Relaxed crystal structures

K2Ba4S5 (P-3m1), relaxed in r2SCAN+rVV10:
{"group": "P-3m1", "cell": {"a": 4.632, "c": 19.119}, "sites": [["S", "1a", 0, 0, 0], ["Ba", "2d", "1/3", "2/3", 0.0941], ["S", "2d", "2/3", "1/3", 0.1883], ["Ba", "2c", 0, 0, 0.2824], ["S", "2d", "1/3", "2/3", 0.3765], ["K", "2d", "2/3", "1/3", 0.4469]]}

Rb2Ba4S5 (P-3m1), relaxed in r2SCAN+rVV10:
{"group": "P-3m1", "cell": {"a": 4.642, "c": 19.722}, "sites": [["S", "1a", 0, 0, 0], ["Ba", "2d", "1/3", "2/3", 0.0911], ["S", "2d", "2/3", "1/3", 0.1821], ["Ba", "2c", 0, 0, 0.2732], ["S", "2d", "1/3", "2/3", 0.3643], ["Rb", "2d", "2/3", "1/3", 0.4426]]}

Rb2Ba4S5 (P2/m), relaxed in r2SCAN+rVV10:
{"group": "P2/m", "cell": {"a": 7.943, "b": 4.539, "c": 11.218, "beta": 87.06}, "sites": [["Rb", "2n", 0.1567, 0.5, 0.8244], ["Ba", "2m", 0.3806, 0, 0.1848], ["Ba", "1h", 0.5, 0.5, 0.5], ["Ba", "1c", 0, 0, 0.5], ["S", "1e", 0.5, 0.5, 0], ["S", "2n", 0.1833, 0.5, 0.3305], ["S", "2m", 0.3238, 0, 0.6574]]}

K2Ba4S5 (P2/m), relaxed in r2SCAN+rVV10:
{"group": "P2/m", "cell": {"a": 7.86, "b": 4.542, "c": 11.059, "beta": 89.38}, "sites": [["K", "2n", 0.18, 0.5, 0.8114], ["Ba", "2m", 0.3653, 0, 0.1784], ["Ba", "1h", 0.5, 0.5, 0.5], ["Ba", "1c", 0, 0, 0.5], ["S", "1e", 0.5, 0.5, 0], ["S", "2n", 0.1715, 0.5, 0.3253], ["S", "2m", 0.3321, 0, 0.6584]]}

Na4Ba3S5 (R-3m), relaxed in r2SCAN+rVV10:
{"group": "R-3m", "cell": {"a": 4.543, "c": 55.651}, "sites": [["Ba", "3a", 0, 0, 0], ["S", "6c", 0, 0, 0.3663], ["Ba", "6c", 0, 0, 0.7327], ["S", "6c", 0, 0, 0.0988], ["Na", "6c", 0, 0, 0.4496], ["Na", "6c", 0, 0, 0.1496], ["S", "3b", 0, 0, 0.5]]}

BaCdS2 (R-3m), relaxed in r2SCAN:
{"group": "R-3m", "cell": {"a": 4.229, "c": 20.093}, "sites": [["Ba", "3a", 0, 0, 0], ["Cd", "3b", 0, 0, 0.5], ["S", "6c", 0, 0, 0.237]]}

Ba4CdS5 (R-3m), relaxed in r2SCAN+rVV10:
{"group": "R-3m", "cell": {"a": 4.402, "c": 52.985}, "sites": [["Cd", "3a", 0, 0, 0], ["S", "6c", 0, 0, 0.6918], ["Ba", "6c", 0, 0, 0.393], ["S", "6c", 0, 0, 0.0953], ["Ba", "6c", 0, 0, 0.7977], ["S", "3b", 0, 0, 0.5]]}
